Relaxed point defects in Ca2GeO4 (Pnma)

Each is one defect in a periodic cell, named by the atoms that it adds and removes. Nearby atoms may have rearranged, and its site needn't be the most stable one. Unless it was free, the lattice is the bulk crystal's, which may come from another functional.

N in place of one O atom (Ca32Ge16NO63, charge +1, atomic moments summing to 1.4 μB), relaxed in r2SCAN:
112
Lattice="0 -6.7785 -10.4758 0 6.7785 -10.4758 11.3879 -6.7785 0" pbc="T T T"
O 1.865 -0.352 -19.493
Ge 1.076 -1.746 -18.701
Ca 5.698 -3.388 -18.331
Ge 10.301 -5.074 -17.982
O 0.565 1.723 -17.256
O 9.542 -6.486 -17.202
O 9.536 -3.666 -17.198
O 6.773 -1.706 -17.107
O 3.823 -3.683 -16.858
O 1.07 -1.696 -16.942
O 6.226 -5.087 -16.828
O 3.882 0.243 -16.818
Ge 4.595 -5.091 -16.071
Ca 8.206 -5.081 -15.678
Ca 11.383 -3.387 -15.702
Ca 3.197 -1.723 -15.737
Ca 0.005 -0.002 -15.716
Ge 6.801 -1.701 -15.347
O 7.563 -7.054 -14.581
O 7.572 -3.11 -14.565
O 5.172 -1.697 -14.588
O 10.331 -5.089 -14.506
O 4.621 -5.082 -14.312
O 10.861 -8.474 -14.202
O 1.875 -3.112 -14.229
O 1.879 -0.294 -14.225
Ge 1.104 -1.703 -13.452
Ca 2.519 1.714 -13.161
Ca 8.859 -8.458 -13.08
Ca 5.686 -6.772 -13.09
Ca 2.501 -5.088 -13.125
Ca 5.697 -3.396 -13.091
Ca 5.73 0.025 -13.116
Ca 8.868 -1.706 -13.045
Ge 10.288 -5.088 -12.748
O 9.466 -10.459 -11.975
O 9.527 -6.502 -11.962
O 0.498 -5.064 -11.983
O 9.507 -3.689 -11.961
O 0.538 1.693 -12
O 6.762 -8.461 -11.876
O 6.735 -1.689 -11.871
O 1.08 -1.722 -11.679
O 3.841 0.329 -11.657
O 1.06 5.08 -11.693
O 3.805 -6.483 -11.611
O 6.214 -5.081 -11.572
O 3.801 -3.661 -11.576
O 6.241 1.713 -11.597
O 3.828 3.124 -11.638
Ge 4.61 1.73 -10.851
Ge 4.582 -5.084 -10.822
Ca 3.262 -1.584 -10.652
Ca 11.234 -10.148 -10.569
Ca 3.189 -8.481 -10.526
Ca 11.378 -3.396 -10.493
Ca 0.003 0.012 -10.521
Ca 11.384 -0.006 -10.48
Ca 8.206 -5.087 -10.435
Ca 8.187 1.674 -10.42
Ge 6.803 -8.477 -10.118
Ge 6.781 -1.701 -10.113
O 5.172 -8.467 -9.359
O 5.135 -1.693 -9.37
O 10.338 -11.84 -9.267
O 7.582 -9.884 -9.335
O 7.592 -7.074 -9.336
O 10.342 -5.109 -9.263
O 7.549 -3.11 -9.333
O 7.554 -0.295 -9.33
O 4.61 -5.106 -9.059
O 4.632 1.7 -9.093
O 10.887 -8.486 -8.977
O 10.837 -1.713 -8.98
O 1.93 -0.303 -9.04
O 1.856 3.635 -9.011
N 1.839 -3.184 -8.789
Ge 1.062 -1.551 -8.143
Ca 5.756 -6.78 -7.853
Ca 5.679 -3.387 -7.863
Ca 5.687 0.004 -7.859
Ca 2.529 1.716 -7.89
Ca 8.866 -8.477 -7.8
Ca 2.574 -5.357 -7.822
Ca 8.867 -1.699 -7.811
Ge 10.297 -5.092 -7.503
O 9.525 -6.502 -6.723
O 9.528 -3.681 -6.727
O 0.543 1.674 -6.747
O 6.743 -1.691 -6.646
O 6.235 -5.062 -6.362
O 3.788 -3.699 -6.402
O 1.052 -1.63 -6.406
O 3.819 0.28 -6.381
Ge 4.612 -5.076 -5.599
Ca 3.193 -1.689 -5.253
Ca 11.358 -6.753 -5.188
Ca 8.205 -5.071 -5.206
Ca 0.003 3.388 -5.243
Ge 6.788 -1.683 -4.888
O 7.581 -7.065 -4.108
O 7.569 -3.09 -4.113
O 5.161 -1.686 -4.125
O 10.3 -5.065 -4.021
O 4.644 -5.063 -3.845
O 1.87 -3.095 -3.769
O 10.847 -8.478 -3.722
O 1.864 -0.28 -3.747
Ge 1.096 -1.694 -2.974
Ca 5.712 -3.374 -2.626
Ge 10.254 -5.096 -2.268
O 9.497 -6.5 -1.474

N in place of one O atom (Ca32Ge16NO63, charge +3, atomic moments summing to 1.5 μB), loosely relaxed in r2SCAN:
112
Lattice="0 -6.7785 -10.4758 0 6.7785 -10.4758 11.3879 -6.7785 0" pbc="T T T"
O 1.817 -0.378 -19.524
Ge 1.024 -1.769 -18.726
Ca 5.775 -3.414 -18.338
Ge 10.31 -5.059 -17.969
O 9.537 -6.469 -17.199
O 9.536 -3.65 -17.189
O 6.86 -1.652 -17.186
O 0.573 1.73 -17.234
O 1.019 -1.715 -16.963
O 3.712 0.182 -16.887
O 6.247 -5.131 -16.843
O 3.908 -3.639 -16.844
Ge 4.636 -5.072 -16.063
Ca 3.063 -1.817 -15.805
Ca 11.377 -6.78 -15.702
Ca 8.197 -5.076 -15.682
Ca 11.379 -3.385 -15.694
Ge 6.926 -1.549 -15.443
O 5.212 -0.997 -14.967
O 7.545 -7.052 -14.597
O 7.346 -3.03 -14.585
O 10.301 -5.081 -14.519
O 4.626 -5.042 -14.302
O 10.873 -8.477 -14.181
O 1.877 -3.122 -14.238
O 1.903 -0.316 -14.241
Ge 1.119 -1.709 -13.443
Ca 2.527 1.694 -13.154
Ca 8.849 -8.478 -13.095
Ca 5.688 -6.766 -13.08
Ca 2.469 -5.084 -13.105
Ca 5.668 -3.398 -13.034
Ca 8.884 -1.737 -13.004
Ca 5.931 0.082 -12.904
Ge 10.279 -5.115 -12.763
O 9.534 -6.533 -11.97
O 0.466 -5.074 -11.977
O 9.485 -3.725 -11.974
O 0.533 1.672 -12.027
O 9.448 -10.453 -11.942
O 6.752 -8.477 -11.92
O 6.747 -1.747 -11.838
O 1.118 -1.732 -11.671
O 1.037 5.047 -11.684
O 3.794 -6.483 -11.602
O 6.188 -5.05 -11.564
O 3.77 -3.654 -11.56
O 3.934 0.303 -11.621
O 3.791 3.102 -11.643
O 6.257 1.812 -11.527
Ge 4.552 -5.08 -10.813
Ge 4.606 1.756 -10.814
Ca 11.239 -10.149 -10.583
Ca 3.28 -1.58 -10.601
Ca 0.018 -0.003 -10.551
Ca 3.167 -8.505 -10.54
Ca 8.221 -5.122 -10.459
Ca 11.364 -3.434 -10.501
Ca 11.34 -0.032 -10.501
Ca 8.207 1.668 -10.362
Ge 6.821 -8.524 -10.169
Ge 6.793 -1.766 -10.071
O 5.185 -8.545 -9.41
O 7.577 -7.094 -9.396
O 10.384 -11.833 -9.253
O 7.639 -9.881 -9.346
O 10.348 -5.155 -9.27
O 7.564 -3.175 -9.292
O 5.159 -1.796 -9.33
O 7.545 -0.334 -9.324
O 4.631 1.705 -9.059
O 4.567 -5.112 -9.045
O 10.794 -1.741 -9.006
O 1.937 -0.213 -9.022
O 1.834 3.628 -9.018
O 11.031 -8.561 -8.946
N 2.489 -2.887 -8.289
Ca 5.73 -6.827 -8.015
Ge 1.076 -1.366 -8.039
Ca 8.917 -8.473 -7.866
Ca 2.497 -5.451 -7.866
Ca 5.648 -0.046 -7.86
Ca 2.541 1.786 -7.858
Ca 5.782 -3.504 -7.83
Ca 8.869 -1.687 -7.79
Ge 10.302 -5.104 -7.512
O 3.309 -3.008 -7.339
O 9.519 -6.513 -6.738
O 9.514 -3.695 -6.741
O 0.535 1.653 -6.727
O 6.707 -1.756 -6.646
O 3.796 0.334 -6.363
O 6.138 -5.303 -6.271
O 1.024 -1.553 -6.329
Ge 4.897 -6.044 -5.241
Ca 8.223 -5.017 -5.224
Ca 11.349 -3.395 -5.229
Ca 11.254 -6.738 -5.12
Ca 3.129 -1.471 -5.148
Ge 6.766 -1.68 -4.89
O 7.741 -7.026 -4.082
O 7.531 -3.097 -4.123
O 5.127 -1.671 -4.147
O 10.252 -5.026 -4
O 4.651 -5.146 -3.777
O 1.898 -3.076 -3.791
O 10.826 -8.515 -3.7
O 1.801 -0.26 -3.701
Ge 1.074 -1.721 -2.959
Ca 5.662 -3.368 -2.653
Ge 10.214 -5.09 -2.249
O 9.447 -6.5 -1.469

N in place of one O atom (Ca32Ge16NO63, charge +2, atomic moments summing to 0.7 μB), loosely relaxed in r2SCAN:
112
Lattice="0 -6.7785 -10.4758 0 6.7785 -10.4758 11.3879 -6.7785 0" pbc="T T T"
O 1.823 -0.355 -19.517
Ge 1.035 -1.748 -18.72
Ca 5.771 -3.398 -18.333
Ge 10.305 -5.075 -17.963
O 9.525 -6.482 -17.185
O 9.522 -3.667 -17.187
O 0.56 1.711 -17.226
O 1.013 -1.704 -16.957
O 3.708 0.185 -16.899
O 6.25 -5.116 -16.84
O 3.906 -3.634 -16.844
Ge 4.633 -5.069 -16.069
Ca 3.055 -1.811 -15.814
Ca 11.385 -6.766 -15.696
Ca 8.201 -5.077 -15.673
Ge 6.932 -1.539 -15.445
O 5.212 -1.001 -14.975
O 7.531 -7.054 -14.594
O 7.363 -3.02 -14.59
O 10.308 -5.071 -14.503
O 4.633 -5.032 -14.309
O 10.867 -8.458 -14.172
O 1.866 -3.119 -14.24
O 1.908 -0.316 -14.236
Ge 1.116 -1.705 -13.437
Ca 8.849 -8.47 -13.08
Ca 5.662 -6.781 -13.1
Ca 2.478 -5.089 -13.122
Ca 2.52 1.689 -13.142
Ca 5.683 -3.398 -13.043
Ca 8.898 -1.731 -13.005
Ca 5.91 0.066 -12.9
Ge 10.289 -5.118 -12.745
O 9.527 -6.526 -11.957
O 0.48 -5.089 -11.985
O 9.502 -3.716 -11.962
O 0.539 1.657 -12.002
O 9.473 -10.446 -11.927
O 6.742 -8.484 -11.921
O 6.76 -1.752 -11.836
O 1.113 -1.737 -11.669
O 1.054 5.051 -11.694
O 3.795 -6.482 -11.616
O 6.204 -5.068 -11.601
O 3.802 -3.652 -11.59
O 3.928 0.291 -11.604
O 3.791 3.1 -11.634
O 6.254 1.803 -11.532
Ge 4.571 -5.081 -10.836
Ge 4.603 1.748 -10.81
Ca 3.25 -1.605 -10.555
Ca 11.282 -10.171 -10.549
Ca 3.173 -8.491 -10.528
Ca 0.023 -0.019 -10.484
Ca 11.351 -0.035 -10.499
Ca 0.001 3.346 -10.495
Ca 8.215 -5.107 -10.449
Ca 8.211 1.669 -10.366
Ge 6.824 -8.523 -10.168
Ge 6.788 -1.769 -10.065
O 5.193 -8.525 -9.402
O 7.602 -7.101 -9.405
O 7.633 -9.884 -9.346
O 10.338 -5.125 -9.261
O 7.521 -3.185 -9.272
O 5.152 -1.754 -9.339
O 7.554 -0.337 -9.328
O 10.366 -11.857 -9.248
O 4.622 -5.135 -9.076
O 4.64 1.718 -9.055
O 10.802 -1.739 -9.001
O 1.906 -0.203 -9.016
O 1.85 3.645 -9.005
O 11.043 -8.58 -8.948
N 2.403 -2.978 -8.364
Ge 1.183 -1.524 -8.071
Ca 5.766 -6.804 -8.012
Ca 8.962 -8.473 -7.874
Ca 2.521 -5.353 -7.89
Ca 5.654 -0.031 -7.859
Ca 2.521 1.75 -7.865
Ca 5.626 -3.459 -7.808
Ca 8.858 -1.699 -7.792
Ge 10.3 -5.084 -7.502
O 3.243 -3.053 -7.305
O 6.881 -8.421 -6.712
O 9.504 -6.487 -6.733
O 9.504 -3.677 -6.729
O 0.526 1.71 -6.712
O 6.7 -1.75 -6.649
O 3.806 0.333 -6.366
O 6.128 -5.286 -6.26
O 0.98 -1.524 -6.335
Ca 3.111 -1.55 -5.254
Ge 4.882 -6.04 -5.246
Ca 8.218 -5.013 -5.227
Ca 0.002 -3.366 -5.24
Ca 11.333 -3.373 -5.223
Ca 11.283 -6.726 -5.144
Ge 6.757 -1.685 -4.892
O 5.112 -1.692 -4.164
O 7.734 -7.016 -4.071
O 7.532 -3.093 -4.115
O 10.251 -5.018 -3.997
O 4.641 -5.16 -3.768
O 1.893 -3.096 -3.789
O 10.839 -8.497 -3.698
O 1.838 -0.271 -3.724
Ge 1.096 -1.715 -2.974
Ca 5.651 -3.375 -2.657
Ge 10.224 -5.083 -2.246
O 9.453 -6.493 -1.468

N in place of one O atom (Ca80Ge40NO159, charge -1), relaxed in r2SCAN:
280
Lattice="-11.3879 -6.7785 10.4758 11.3879 -6.7785 10.4758 0 6.7785 15.7137" pbc="T T T"
Ca -2.51 -1.695 2.667
O 1.054 -1.709 4.017
Ca -0.006 -3.389 5.244
Ca 3.184 -1.692 5.199
Ca 0.018 0.003 5.232
O -3.806 -3.093 6.367
O -1.051 1.697 6.459
O 1.867 -3.106 6.721
O -0.537 -1.691 6.742
O 1.872 -0.288 6.726
Ge 1.094 -1.696 7.5
Ca -5.701 -3.399 7.864
Ca 5.697 -3.39 7.86
Ca -2.517 -1.696 7.903
Ge -1.106 -5.084 8.229
Ge -1.091 1.695 8.218
O 0.531 -5.084 8.983
O -1.874 -3.672 9.002
O -1.865 0.288 9
O 0.541 1.696 8.976
O -4.619 -1.673 9.077
O -5.143 -5.084 9.283
O -7.547 -3.679 9.265
O 3.821 -3.674 9.334
O 1.054 -1.699 9.26
O 6.228 -5.086 9.365
Ge 4.593 -5.084 10.113
Ge -6.773 -5.084 10.16
Ca 3.178 -1.694 10.431
Ca -11.384 -6.777 10.482
Ca -0.025 -6.779 10.483
Ca -3.246 -5.085 10.526
Ca 8.21 -5.082 10.522
Ca -0.023 -3.388 10.485
Ca -0.001 0.002 10.479
Ca 0.005 3.392 10.478
Ge -4.579 -1.676 10.838
O -3.779 -7.104 11.614
O 7.566 -7.062 11.62
O -3.779 -3.066 11.613
O 7.562 -3.104 11.624
O -6.21 -1.655 11.587
O 5.155 -1.693 11.597
O -3.809 -0.262 11.626
O -1.069 -5.084 11.706
O -1.057 1.698 11.701
O 1.869 -7.062 11.949
N -6.729 -5.084 11.913
O 4.632 -5.083 11.872
O -9.541 -7.074 11.953
O 1.871 -3.102 11.953
O -0.532 -1.686 11.988
O 1.877 -0.283 11.953
Ge 1.102 -1.691 12.734
Ca -8.816 -5.084 13.02
Ca 2.509 -5.083 13.049
Ca -2.518 -8.473 13.145
Ca -5.703 -6.758 13.079
Ca 5.694 -6.778 13.095
Ca -5.704 -3.41 13.078
Ca 5.692 -3.388 13.097
Ca -2.518 -1.696 13.144
Ca -5.686 -0.001 13.099
Ca 5.69 0.005 13.101
Ca 2.514 1.703 13.052
Ge -1.103 -5.085 13.464
Ge 10.295 -5.084 13.459
Ge -1.098 1.694 13.46
O -1.869 -6.494 14.249
O 9.519 -6.494 14.24
O -10.85 -5.085 14.207
O 0.537 -5.084 14.212
O -1.868 -3.675 14.249
O 9.517 -3.674 14.239
O -1.868 0.287 14.245
O 0.538 1.69 14.209
O -1.87 3.103 14.241
O -4.617 -8.496 14.33
O 6.757 -8.467 14.311
O -4.615 -1.673 14.326
O 6.752 -1.696 14.321
O 1.062 -8.473 14.489
O 1.066 -1.694 14.494
O 1.058 5.087 14.489
O -7.574 -6.505 14.624
O 3.819 -6.49 14.567
O -5.153 -5.084 14.649
O 6.228 -5.081 14.599
O -7.573 -3.664 14.622
O 3.819 -3.672 14.57
O 3.817 0.291 14.575
Ge 4.593 -5.083 15.35
Ge -6.795 -5.084 15.365
Ge 4.587 1.706 15.355
Ca 0.002 -10.169 15.716
Ca 3.182 -8.479 15.668
Ca -0.001 -6.781 15.715
Ca 0 -3.39 15.714
Ca -8.2 -1.697 15.669
Ca 3.183 -1.69 15.672
Ca 0.001 -0.001 15.715
Ca 0.015 3.388 15.713
Ca -3.186 -5.085 15.766
Ca 8.215 -5.086 15.756
Ca -3.178 1.693 15.761
Ge -4.587 -8.481 16.085
Ge 6.798 -8.467 16.073
Ge -4.583 -1.69 16.08
Ge 6.794 -1.7 16.081
O -6.223 -8.482 16.838
O 5.162 -8.462 16.812
O -6.219 -1.688 16.831
O 5.159 -1.699 16.832
O -3.818 -9.891 16.874
O -3.815 -7.073 16.871
O 7.567 -7.056 16.855
O -1.055 -5.083 16.942
O -3.812 -3.097 16.868
O 7.567 -3.109 16.861
O -3.811 -0.28 16.867
O 7.568 -0.29 16.858
O -1.056 1.693 16.94
O -6.754 -5.084 17.133
O 4.63 -5.083 17.109
O 4.633 1.688 17.115
O 1.867 -9.88 17.174
O -0.537 -8.472 17.218
O 1.872 -7.063 17.187
O -9.515 -3.1 17.196
O 1.876 -3.102 17.192
O -0.533 -1.695 17.22
O 1.874 -0.285 17.192
O 1.872 3.667 17.191
O -0.545 5.069 17.216
Ge 1.102 -8.477 17.967
Ge 1.101 -1.694 17.972
Ge 1.092 5.072 17.97
Ca -5.695 -6.778 18.332
Ca 5.686 -6.788 18.336
Ca -8.87 -5.083 18.284
Ca 2.514 -5.089 18.291
Ca -5.695 -3.388 18.33
Ca 5.692 -3.396 18.338
Ca -5.686 0.001 18.329
Ca 5.694 -0.001 18.333
Ca 2.513 1.7 18.291
Ca -2.511 -8.475 18.383
Ca -2.513 -1.695 18.382
Ca 8.879 -1.697 18.376
Ge -1.099 -11.863 18.699
Ge -1.097 -5.083 18.7
Ge -1.099 1.694 18.7
O 0.532 -11.863 19.448
O 0.538 -5.077 19.448
O -1.876 -10.454 19.48
O -1.869 -6.492 19.481
O -1.871 -3.675 19.481
O 9.521 -3.674 19.474
O -1.87 0.283 19.479
O 0.535 1.693 19.454
O -1.874 3.101 19.479
O -4.635 -8.473 19.563
O -4.63 -1.698 19.552
O 6.756 -1.698 19.556
O 1.059 -8.475 19.725
O 1.06 -1.694 19.731
O -7.567 -6.493 19.814
O 3.813 -6.499 19.811
O -5.159 -5.084 19.84
O 6.224 -5.087 19.839
O -7.568 -3.674 19.811
O 3.818 -3.679 19.812
O -7.564 0.286 19.787
O 3.821 0.278 19.811
O -5.153 1.699 19.82
O 6.227 1.683 19.846
O 3.819 3.097 19.816
Ge -6.794 -5.081 20.59
Ge 4.588 -5.094 20.591
Ge -6.792 1.698 20.569
Ge 4.592 1.689 20.593
Ca 3.207 -8.541 20.906
Ca 0.017 -6.778 20.948
Ca -8.204 -1.686 20.905
Ca 3.18 -1.699 20.911
Ca 0.006 -10.169 20.957
Ca -3.181 -5.085 20.999
Ca 8.208 -5.085 20.993
Ca -0.001 -3.389 20.955
Ca -0.004 0.001 20.956
Ca -3.187 1.693 21.005
Ge -4.598 -8.472 21.321
Ge -4.59 -1.702 21.311
Ge 6.797 -1.694 21.315
O -3.826 -7.063 22.102
O -3.82 -3.112 22.096
O 7.571 -3.103 22.095
O -6.225 -1.705 22.053
O 5.162 -1.693 22.066
O -3.806 -0.298 22.082
O 7.568 -0.285 22.097
O -1.071 -11.861 22.175
O -1.057 -5.085 22.174
O -1.059 1.693 22.182
O -6.755 -5.084 22.35
O -6.748 1.696 22.318
O 1.847 -9.872 22.426
O 1.872 -7.055 22.426
O 4.634 -5.077 22.351
O -9.515 -3.1 22.426
O 1.871 -3.102 22.431
O -9.521 -0.285 22.412
O 1.872 -0.285 22.43
O 4.63 1.691 22.353
O -0.545 -8.457 22.452
O -0.536 -1.696 22.457
O 10.852 -1.694 22.455
Ge 1.092 -8.461 23.204
Ge -10.286 -1.688 23.206
Ge 1.097 -1.693 23.211
Ca 2.515 -5.088 23.525
Ca 2.505 1.696 23.533
Ca -2.511 -8.474 23.617
Ca -5.702 -3.379 23.575
Ca 5.698 -3.39 23.569
Ca -2.519 -1.691 23.618
Ca 8.881 -1.695 23.618
Ca -5.701 0.01 23.578
Ca 5.696 0 23.571
Ge -1.097 -5.085 23.933
O -1.872 -6.493 24.714
O 0.537 -5.082 24.687
O -1.87 -3.676 24.713
O -1.874 0.282 24.716
O 9.51 0.285 24.716
O -4.62 -1.715 24.793
O 6.756 -1.693 24.793
O 1.056 -8.46 24.965
O 3.821 -6.486 25.049
O -7.574 -3.667 25.05
O 3.823 -3.667 25.043
O 1.056 -1.691 24.97
O -7.547 0.289 24.979
O 3.821 0.285 25.046
O -5.165 -5.081 25.078
O 6.232 -5.073 25.078
Ge 4.595 -5.077 25.824
Ca 3.177 -1.692 26.144
Ca -8.183 -1.627 26.147
Ca 0.02 -10.171 26.18
Ca 0 -6.779 26.188
Ca -3.183 -5.084 26.232
Ca -0.005 -3.389 26.19
Ge -4.58 -1.716 26.554
Ge 6.796 -1.693 26.552
O -3.809 -3.129 27.342
O 7.57 -3.102 27.331
O -6.21 -1.736 27.303
O 5.16 -1.691 27.3
O -1.059 -5.086 27.412
O 4.636 -5.078 27.583
O -0.537 -8.474 27.689
O 1.868 -7.061 27.663
O 1.873 -3.102 27.66
O -0.535 -1.701 27.698
Ge 1.097 -8.47 28.444
Ge 1.1 -1.695 28.444
Ca 2.515 -5.083 28.757
Ca -5.688 -3.389 28.816
Ca 5.699 -3.386 28.804
Ge -1.099 -5.086 29.172
O 0.536 -5.084 29.92
O -1.873 -6.495 29.951
O -1.87 -3.679 29.956
O 1.056 -8.468 30.203
O 3.823 -3.67 30.262
Ca 0.002 -6.774 31.432
Ca -3.18 -5.08 31.474
O -1.068 -5.083 32.652
Ca 2.549 -5.084 34.022
